Relaxed point defects in Bi2Se2S (Pnma)

Each is one defect in a periodic cell, named by the atoms that it adds and removes. Nearby atoms may have rearranged, and its site needn't be the most stable one. Unless it was free, the lattice is the bulk crystal's, which may come from another functional.

One interstitial S atom (Bi24S13Se24, charge -1, atomic moments summing to 0.7 μB), relaxed in r2SCAN+rVV10:
61
Lattice="0 0 11.3725 11.8997 0 0 0 12.2073 0" pbc="T T T"
Bi 1.767 7.054 0.306
Bi 1.772 11.11 0.328
Bi 1.742 2.974 0.418
S 4.515 2.824 0.65
Se 7.676 3.141 0.629
Se 7.512 7.234 0.61
Se 7.442 11.259 0.603
S 11.319 7.069 1.454
S 11.291 11.071 1.462
S 11.203 2.97 1.554
Bi 6.066 5.017 1.864
Bi 6.124 9.207 1.966
Se 2.478 0.872 2.202
Bi 6.2 1.12 2.192
Se 2.484 5.046 2.18
Se 2.61 9.063 2.171
Se 8.481 5.191 3.493
Se 8.495 9.268 3.507
Se 8.6 1.137 3.557
Bi 0.092 0.967 3.682
Bi 0.088 5.041 3.681
Bi 0.191 9.106 3.67
S 5.469 3.125 4.177
S 5.404 7.177 4.201
S 5.449 11.361 4.21
Se 1.463 2.997 5.008
Se 1.48 7.05 5.054
Se 1.483 11.135 5.06
Bi 7.762 7.215 5.318
Bi 7.794 3.211 5.399
Bi 7.783 11.316 5.409
Bi 4.152 9.263 5.893
Bi 4.164 5.251 6.043
Bi 4.187 1.148 6.062
Se 10.45 0.895 6.348
Se 10.445 4.954 6.334
Se 10.439 9.031 6.295
S 6.52 9.29 6.994
S 6.537 1.138 7.156
S 6.515 5.133 7.157
Bi 11.79 2.95 7.717
Bi 11.766 7.02 7.715
Bi 11.774 11.065 7.699
Se 3.519 7.299 7.815
Se 3.473 11.242 7.812
Se 3.368 3.204 7.886
Se 9.377 2.96 9.168
Se 9.356 7.012 9.162
Se 9.339 11.087 9.159
Bi 6.01 7.361 9.333
Bi 5.968 11.183 9.365
Bi 5.635 3.175 9.619
S 0.537 0.878 9.906
S 0.577 5.008 9.892
S 0.534 9.049 9.883
Se 4.128 0.691 10.347
Se 4.546 5.541 10.641
Se 4.517 9.244 10.7
Bi 10.094 0.898 11.042
Bi 10.101 4.94 11.056
Bi 10.057 9.037 11.053
